Relaxed structures: amorphous As15Se50Te35

A learned potential made each cell by melting and quenching, and DFT then relaxed it at 0 K.

A cell of the glass, with its volume free (As14Se48Te34), relaxed in r2SCAN+rVV10:
96
Lattice="14.4927 0 0 0 14.4927 0 0 0 14.4927" pbc="T T T"
Se 10.404 9.15 0.042
Se 6.277 14.47 0.108
Se 4.088 3.548 0.217
As 6.596 6.109 0.151
Se 3.266 7.838 0.288
Se 12.951 11.853 0.661
Se 8.059 4.344 0.948
As 0.468 13.05 1.037
Se 1.941 10.995 1.215
Se 13.361 7.722 1.545
Se 8.758 11.772 1.523
Se 12.824 3.715 1.569
As 9.647 7.388 1.551
Se 7.277 7.873 1.664
Se 5.443 11.105 2.4
Te 6.892 13.3 2.443
As 4.869 2.812 2.451
Te 0.647 6.161 2.513
Se 4.133 7.639 2.537
Se 4.203 0.549 2.601
Se 9.011 1.272 2.7
Te 11.191 0.001 3.24
Te 1.224 1.402 3.237
Se 3.312 11.644 3.184
Se 0.184 13.44 3.355
Se 13.464 2.637 3.586
Se 2.972 3.882 3.583
Se 2.072 8.009 3.629
Se 10.13 8.465 3.627
As 12.347 7.472 3.75
Te 10.152 11.979 3.762
Se 7.618 5.361 4.056
Se 7.833 1.827 4.697
Se 13.484 9.312 4.829
Se 10.84 3.647 5.328
Te 6.12 9.227 5.505
Te 5.545 6.001 5.595
Te 4.845 13.234 5.727
Te 4.213 3.467 5.826
As 8.577 4.253 5.964
Te 2.033 0.131 6.315
Te 7.882 14.213 6.309
Se 14.287 4.931 6.354
As 11.877 5.517 6.49
Te 11.839 12.879 6.47
Se 9.061 6.524 6.909
Se 1.184 11 6.865
Se 14.164 1.098 7.003
Te 2.885 7.091 6.993
Te 12.508 8.745 7.14
Te 8.305 9.587 7.09
Se 10.271 0.197 7.352
As 4.371 9.317 7.877
Se 7.753 11.951 8.143
Te 0.233 3.242 8.205
Te 5.106 12.279 8.296
Te 2.01 12.878 8.491
Te 11.46 11.084 8.637
Se 5.712 2.216 8.682
Te 0.744 9.245 8.677
Se 11.742 4.94 8.839
Se 2.991 5.685 9.09
As 6.274 4.556 9.188
As 9.603 6.02 9.25
Te 6.131 8.175 9.442
Se 8.539 3.828 9.522
Te 3.406 1.881 9.738
Se 2.927 9.798 9.944
Te 10.17 13.32 10.259
Te 12.462 0.444 10.457
Te 14.116 6.661 10.722
As 4.195 6.916 10.813
Se 0.723 1.22 11.01
Te 11.563 8.476 11.005
Se 9.15 9.629 11.08
Se 5.405 4.845 11.423
Se 0.077 11.622 11.59
Se 5.964 11.688 11.826
Se 4.36 0.819 11.957
Te 2.259 13.288 12.03
Se 13.041 4.905 12.263
Te 10.612 5.979 12.296
Se 1.11 7.839 12.412
Se 11.014 12.311 12.548
Se 7.724 7.057 12.643
As 13.062 13.471 12.603
Te 1.169 2.899 12.888
Te 7.687 13.339 12.876
Te 8.723 3.413 13.092
As 8.321 9.344 13.321
Se 4.625 9.154 13.472
Te 14.254 9.899 13.558
Te 4.106 11.73 13.743
Se 10.005 1.414 13.982
As 3.094 1.512 14.011
Te 12.542 2.117 14.095

A cell of the glass, with its volume free (As16Se51Te35), relaxed in r2SCAN+rVV10:
102
Lattice="14.8508 0 0 0 14.8508 0 0 0 14.8508" pbc="T T T"
As 12.363 9.29 0.021
As 1.451 1.143 0.056
Te 10.262 5.789 0.073
Se 14.556 2.817 0.218
Se 6.562 11.46 0.449
As 4.183 12.088 0.773
Se 13.623 11.188 0.884
As 7.272 13.719 0.948
Te 2.238 7.658 1.137
Te 2.499 4.592 1.209
Se 0.523 14.102 1.243
Te 5.788 1.944 1.261
Se 13.495 5.749 1.393
Se 8.5 2.297 1.506
Se 8.011 7.802 1.61
As 9.122 9.961 1.69
Se 2.908 1.951 1.827
As 5.755 8.628 1.869
Se 9.509 13.413 1.898
Se 11.299 9.072 2.224
Se 4.872 4.944 2.331
As 14.522 3.819 2.431
Te 14.608 7.755 2.515
Se 4.088 13.418 2.729
Se 12.159 2.909 2.911
As 9.319 0.667 3.098
Se 0.25 0.141 3.409
Se 4.72 7.013 3.459
Te 1.203 10.787 3.712
Te 12.615 0.367 3.836
Te 5.762 2.076 4.045
Se 10.383 5.831 4.088
Te 4.027 11.08 4.107
Te 8.193 4.426 4.156
Te 8.436 10.669 4.169
Se 7.311 0.06 4.348
As 11.674 4.071 5.081
Se 13.749 5.213 5.288
Te 11.994 12.367 5.316
Se 8.149 8.451 5.366
Se 0.705 9.152 5.599
Te 2.477 5.047 5.904
Te 0.862 2.837 6.048
Se 4.259 9.031 6.032
Te 6.87 5.478 6.35
Se 5.229 12.611 6.256
Te 10.013 0.936 6.506
Te 2.636 0.699 6.633
Te 10.348 8.027 6.647
Se 9.92 13.258 6.603
As 5.902 10.395 7.085
Te 13.898 13.413 7.052
Se 5.44 2.143 7.262
Te 1.544 10.322 7.693
Te 13.513 6.699 7.77
Se 6.918 13.448 7.925
Se 10.303 10.166 8.013
Te 7.556 3.463 8.128
Te 12.191 1.331 8.228
Te 2.089 6.268 8.316
Se 14.187 11.333 8.54
As 5.413 0.179 8.834
Se 4.645 6.556 8.922
Se 11.295 3.674 9.024
Te 1.603 14.694 9.149
Se 13.454 4.617 9.195
Se 4.904 10.381 9.309
Se 3.933 3.008 9.747
As 0.924 2.327 9.975
Se 13.211 8.324 10.147
Se 7.292 0.785 10.209
As 5.542 4.776 10.286
Te 6.65 8.849 10.314
Se 11.459 12.228 10.289
Te 10.442 9.885 10.686
Se 1.632 10.296 11.095
Se 9.972 6.549 11.182
Se 10.504 0.548 11.379
Se 8.054 10.672 11.429
As 13.483 14.513 11.426
Se 13.988 2.024 11.593
Se 2.517 2.894 11.692
Se 12.332 6.895 11.724
Te 4.897 12.789 11.73
Te 2.814 7.105 11.987
Se 0.874 13.726 12.04
Te 6.187 2.032 12.222
As 14.751 11.497 12.281
As 10.608 13.111 12.422
Te 3.764 10.415 12.514
Se 8.239 3.271 12.775
Te 4.831 5.429 12.892
Se 8.793 7.06 13.14
Te 11.515 3.96 13.417
Se 12.654 13.768 13.58
Se 7.959 14.274 13.561
Se 1.022 6.957 13.75
Se 10.588 10.382 13.723
Te 9.859 1.361 13.793
Te 4.116 14.173 14.007
Se 0.721 10.894 14.468
Se 4.913 7.922 14.635

A cell of the glass, with its volume free (As14Se48Te34), relaxed in r2SCAN+rVV10:
96
Lattice="14.543 0 0 0 14.543 0 0 0 14.543" pbc="T T T"
Se 2.016 3.17 0.02
Se 14.509 12.593 0.249
Se 10.436 14.54 0.198
Se 5.321 12.663 0.255
Te 3.703 0.038 0.429
As 12.761 9.499 0.549
Te 0.893 9.812 0.508
Se 1.601 7.281 1.081
Se 8.293 7.932 1.051
Se 12.01 2.799 1.326
Te 7.616 4.021 1.296
As 3.568 4.59 1.288
Se 5.377 2.91 1.502
Se 12.134 11.361 1.919
Se 12.649 7.648 2.072
Se 0.749 1.465 2.405
Te 4.973 11.363 2.618
Se 7.458 0.1 2.673
Te 11.258 0.824 2.799
As 13.784 3.294 2.94
Se 7.485 11.147 2.928
Te 5.15 8.001 3.095
Se 1.515 12.674 3.175
Te 14.232 14.25 4.012
Te 8.088 2.153 4.149
As 13.308 8.723 4.13
Se 1.17 9.131 4.118
Se 5.939 5.837 4.232
As 8.206 6.649 4.257
As 7.707 13.027 4.435
Se 10.153 12.801 4.578
Se 12.606 2.29 4.776
Se 4.828 2.486 4.88
Se 13.751 6.519 5.085
Te 4.496 9.684 5.221
As 1.367 11.289 5.206
Se 2.463 2.628 5.253
Se 9.315 4.868 5.514
Se 4.495 13.651 5.694
Se 13.687 11.873 5.838
Te 10.345 9.032 5.851
Se 7.946 8.227 6.085
Se 2.629 6.336 6.186
Se 7.717 1.095 6.464
As 0.623 7.568 6.75
As 5.289 1.114 6.791
Te 10.501 12.457 7.15
Te 0.685 14.148 7.289
Te 2.085 3.517 7.582
Se 6.315 4.685 7.622
Se 10.758 0.476 7.686
As 8.591 5.449 7.75
As 12.197 5.849 7.716
Te 4.758 12.044 7.689
Se 7.477 12.225 7.682
Te 4.065 7.64 7.85
Se 11.478 8.22 7.972
Se 1.945 10.603 8.61
Se 9.727 3.508 8.678
Se 14.393 6.152 8.661
Se 2.162 1.226 8.783
Se 7.779 10.126 8.765
Te 12.789 0.97 9.127
Se 13.116 11.691 9.142
As 0.827 12.534 9.431
Se 11.238 4.956 9.773
Se 5.443 2.459 9.901
As 6 4.788 10.005
Se 3.9 6.14 9.974
Te 4.27 13.67 10.007
Te 9.853 10.792 10.242
Se 8.155 7.33 10.601
Te 13.668 8.61 10.625
Se 4.992 11.351 10.916
Te 2.726 10.079 11.112
Se 14.44 3.707 11.436
Te 11.425 1.73 11.487
Te 12.807 11.17 11.65
Te 8.751 12.768 11.844
Se 0.76 0.587 12.025
Te 10.135 7.996 11.974
Te 6.029 8.366 12.124
Te 2.212 4.285 12.218
Te 4.787 1.728 12.295
Se 14.143 7.286 12.781
Te 12.857 5.107 13.041
Te 12.909 0.115 13.208
Te 1.889 13.183 13.233
Te 7.282 0.969 13.29
Se 8.301 3.284 13.413
As 2.851 7.317 13.583
Se 3.98 9.478 13.752
Te 7.7 9.684 13.908
Se 4.735 5.848 14.159
Te 9.962 6.324 14.167
Te 10.291 12.016 14.406

A cell of the glass, with its volume free (As16Se52Te36), relaxed in r2SCAN+rVV10:
104
Lattice="14.9261 0 0 0 14.9261 0 0 0 14.9261" pbc="T T T"
Se 7.167 5.279 0.258
Te 10.397 13 0.355
Se 2.296 1.496 0.756
Se 14.177 12.357 0.872
Te 12.58 2.169 1.028
Te 7.523 14.134 0.964
Se 0.319 7.665 1.195
Te 8.51 1.746 1.263
Se 8.776 8.339 1.403
Te 3.928 9.546 1.691
Se 5.024 14.404 1.766
As 4.575 5.686 2.128
Te 8.088 10.675 2.11
Se 11.566 0.005 2.307
Se 5.027 3.331 2.566
Te 1.385 10.078 2.63
As 0.723 5.796 2.704
Se 0.309 14.797 2.707
As 2.754 2.693 2.86
As 13.314 13.387 2.922
Te 9.58 4.757 3.125
Te 12.159 3.873 3.19
Se 2.8 6.434 3.713
Se 6.296 6.446 3.685
Se 14.735 1.834 3.853
Se 11.801 10.346 3.986
Te 8.251 2.457 4.082
Se 2.371 12.112 4.073
Te 6.344 10.327 4.21
Se 3.204 0.783 4.384
Se 14.111 6.872 4.376
Se 10.568 12.208 4.765
Te 6.3 14.921 5.238
As 5.126 5.705 5.686
Te 9.122 7.922 5.8
Se 11.515 8.814 5.769
Te 10.232 1.129 5.873
Se 1.252 11.86 6.103
As 0.512 1.522 6.208
Te 4.155 2.209 6.29
Se 4.558 7.976 6.326
Se 7.87 10.08 6.286
Se 14.419 13.423 6.343
Se 13.231 2.515 6.4
Se 0.224 7.46 6.394
Se 1.81 3.512 6.492
Se 7.267 5.199 6.742
Se 8.38 14.418 6.678
Te 4.993 12.861 6.778
Te 12.03 12.358 6.905
Se 10.724 4.45 7.665
As 14.162 5.749 7.819
Se 11.443 14.526 7.989
Se 11.835 6.524 8.114
As 3.667 7.542 8.521
Se 4.062 5.116 8.639
Se 3.642 10.707 8.581
Se 6.302 2.49 8.822
Te 12.492 2.91 8.848
Se 5.242 14.145 8.943
As 6.438 4.895 9.011
Te 3.001 0.549 9.061
As 5.9 10.277 9.112
Te 14.852 10.401 9.083
Se 9.456 9.881 9.523
Se 0.202 1.637 9.696
Se 8.714 12.09 9.741
Se 14.893 6.869 9.829
Se 5.693 7.972 9.812
Se 1.95 13.36 10.055
Te 12.999 11.646 10.629
As 14.715 14.388 10.597
Se 9.034 6.368 10.734
Te 1.336 4.981 10.861
As 5.725 1.832 11.117
Te 1.924 10.12 11.093
Te 11.484 5.85 11.318
Te 11.926 9.153 11.357
Te 6.286 11.344 11.556
As 10.001 13.077 11.589
Te 8.388 8.605 11.804
Se 3.632 2.729 11.941
Se 8.271 14.691 11.872
Te 14.439 3.291 12.077
Se 7.011 3.497 12.268
Te 4.658 6.515 12.628
Se 12.021 1.007 12.68
Te 9.655 1.868 12.819
Se 13.906 8.378 12.9
Se 4.494 9.984 12.865
Se 0.258 14.684 12.936
Se 0.294 10.291 13.146
Se 3.687 14.213 13.215
Se 9.639 11.4 13.314
As 4.998 4.114 13.637
Te 12.901 13.555 13.826
Te 10.829 4.92 13.879
Te 2.096 7.118 14.098
Te 13.584 4.756 14.425
Te 6.852 7.685 14.516
Se 2.56 12.645 14.535
Te 2.103 4.45 14.838
As 4.518 0.898 14.87
As 4.6 11.437 14.865

A cell of the glass, with its volume free (As14Se48Te34), relaxed in r2SCAN+rVV10:
96
Lattice="14.5104 0 0 0 14.5104 0 0 0 14.5104" pbc="T T T"
Te 4.068 11.826 0.038
As 6.78 2.469 0.102
Te 8.478 13.525 0.075
Se 6.294 8.002 0.201
Te 12.527 9.139 0.165
Se 13.725 14.143 0.212
Se 10.374 10.398 0.329
Se 5.008 4.126 0.367
Te 0.213 4.221 0.544
Te 2.19 6.205 1.181
Te 11.964 6.642 1.348
Te 1.14 1.163 1.393
Se 10.963 1.302 1.501
As 8.284 7.912 1.52
Te 6.296 11.798 1.783
Se 5.94 1.092 1.91
Te 4.534 8.333 2.035
Te 2.066 11.629 2.007
Te 11.636 13.39 2.332
As 5.146 3.253 2.719
Se 7.581 5.854 2.72
Se 13.392 4.171 2.795
Se 0.345 8.36 2.885
Se 2.489 13.955 2.91
Te 9.307 2.181 3.176
Se 2.743 3.084 3.176
Se 7.785 9.431 3.381
As 5.323 6.212 3.531
Se 11.223 7.447 3.645
Se 9.631 12.882 3.834
Se 4.769 11.874 3.972
Te 13.878 1.956 4.088
Te 12.921 9.756 4.055
Te 2.277 8.872 4.466
Se 14.318 12.021 4.496
Te 10.51 4.086 4.765
As 3.412 1.884 5.246
Te 8.409 7.58 5.173
Se 5.475 2.785 5.589
As 10.732 14 5.634
Te 13.995 6.223 5.693
Se 5.863 7.116 5.698
Te 2.252 6.373 5.876
Te 6.356 11.598 5.89
Se 6.851 14.162 5.914
Te 1.648 3.297 6.837
Se 3.097 11.876 6.775
Se 11.594 12.042 6.848
Te 0.504 0.435 6.931
Se 11.157 2.871 6.926
Te 13.249 8.56 6.857
Se 8.804 9.514 6.885
Te 0.457 11.972 6.968
Se 8.781 14.372 7.149
Se 3.101 9.55 7.435
Se 10.6 6.34 7.812
Se 9.164 2.919 8.165
Se 13.247 0.768 8.599
Se 4.216 0.582 8.823
Se 7.199 6.027 8.846
As 9.926 8.556 8.795
Te 5.194 9.044 8.791
Te 3.412 3.005 9.029
As 10.938 12.782 9.054
As 9.336 5.037 9.392
Se 9.094 11.332 9.491
Se 12.984 7.439 9.601
Te 14.125 4.925 9.708
Se 1.437 12.421 10.003
Se 7.99 7.794 10.171
Se 12.663 11.478 10.192
Se 4.864 12.278 10.171
As 3.259 13.908 10.734
Se 0.248 8.559 10.833
Te 0.799 2.313 10.866
As 11.966 3.94 11.008
Se 2.753 5.936 11.015
As 13.967 13.323 11.06
As 7.923 2.351 11.371
Te 4.246 9.479 11.364
Se 4.513 6.985 12.123
Te 9.967 10.717 12.126
Se 7.654 4.623 12.245
As 0.683 6.658 12.228
Se 13.146 2.31 12.336
Se 11.506 5.967 12.334
Se 7.494 10.317 12.546
Se 6.01 1.396 12.564
Te 6.638 12.772 12.555
Se 10.099 14.125 12.627
Se 9.827 1.978 12.794
Te 2.727 3.282 12.775
Te 0.125 12.183 13.408
Se 2.835 0.949 13.95
Te 9.597 5.217 13.881
Se 1.489 8.072 14.013

A cell of the glass, with its volume free (As16Se52Te36), relaxed in r2SCAN+rVV10:
104
Lattice="14.8025 0 0 0 14.8025 0 0 0 14.8025" pbc="T T T"
Se 7.489 13.163 0.316
Te 14.799 3.046 0.438
Se 4.418 0.083 0.474
Se 9.911 10.128 0.646
Se 13.823 6.017 0.666
Se 13.985 9.746 0.944
Se 9.895 5.403 1.136
Se 2.184 7.32 1.084
Se 4.535 7.467 1.203
Se 12.424 2.153 1.282
As 12.451 7.941 1.303
Se 6.712 3.327 1.587
Te 11.227 14.101 1.729
Te 5.059 9.905 1.945
Te 3.723 3.851 1.972
Te 9.075 12.119 2.011
As 6.183 14.421 2.054
Te 2.6 0.578 2.342
Te 9.31 2.865 2.317
Se 14.528 12.868 2.528
Te 8.004 6.277 2.566
Te 2.473 12.584 2.82
Te 1.66 5.558 2.949
As 14.231 10.579 3.189
Se 5.214 12.659 3.415
Se 8.918 0.648 3.844
Te 8.667 8.679 3.803
Se 11.93 10.587 3.932
Te 14.736 1.02 4.131
Te 13.017 6.069 4.165
Te 4.569 0.812 4.522
Te 8.803 4.45 4.747
Te 2.792 9.413 4.686
Te 4.543 3.613 4.794
Te 6.342 7.783 4.977
Se 1.016 3.209 5.127
Te 2.936 6.735 5.526
Se 8.391 12.537 5.701
As 7.75 1.381 5.813
Se 11.531 7.285 5.826
As 12.65 9.456 5.957
Se 12.363 13.7 5.96
Se 14.058 4.449 6.052
As 11.096 2.493 6.219
As 0.291 12.077 6.288
Se 6.732 14.046 6.418
Se 1.663 14.079 6.565
Se 7.526 6.22 6.78
Se 1.828 10.285 6.931
As 7.716 10.477 6.897
Te 13.318 1.076 6.995
Se 5.337 10.853 7.102
Se 10.93 10.447 7.303
Se 9.57 1.107 7.44
Se 11.095 4.415 7.656
Se 8.913 7.581 7.99
Te 4.339 7.442 8.14
As 11.901 12.55 8.097
Se 0.696 6.603 8.492
Se 14.178 11.847 8.525
Te 2.986 13.362 8.725
Se 4.292 4.955 8.76
Se 7.559 3.231 8.894
Se 4.17 0.861 9.002
As 5.823 12.269 9.025
Se 8.196 11.3 9.117
Se 12.803 8.22 9.41
As 9.952 3.493 9.582
Te 12.612 0.763 9.793
As 13.57 5.966 9.798
Te 2.14 8.263 9.917
Se 6.159 4.664 10.211
Se 0.312 0.548 10.312
Te 6.802 9.038 10.609
Te 10.594 8.441 10.722
Se 10.234 5.422 10.929
Se 5.005 10.919 10.906
Te 11.64 11.082 11.182
Se 8.918 0.923 11.437
Te 4.684 0.863 11.512
Te 6.925 14.022 11.595
Se 2.418 3.21 11.736
Se 14.569 6.02 12.018
As 0.23 2.208 12.083
Te 0.076 9.14 12.097
Se 5.445 7.399 12.239
Se 9.421 11.919 12.233
Te 14.69 11.999 12.218
Se 2.335 12.684 12.573
Se 12.056 14.118 12.614
Te 8.062 4.119 12.69
Se 2.429 9.066 13.106
Te 8.389 9.842 13.215
As 12.563 5.752 13.405
As 9.997 0.245 13.518
Te 7.314 6.571 13.757
Se 11.641 7.98 13.782
Te 2.515 4.671 13.888
Te 10.955 2.68 13.999
Se 0.766 0.918 14.063
Se 6.404 2.669 14.161
As 2.415 11.136 14.427
Se 4.821 11.026 14.469
Se 12.758 13.129 14.799
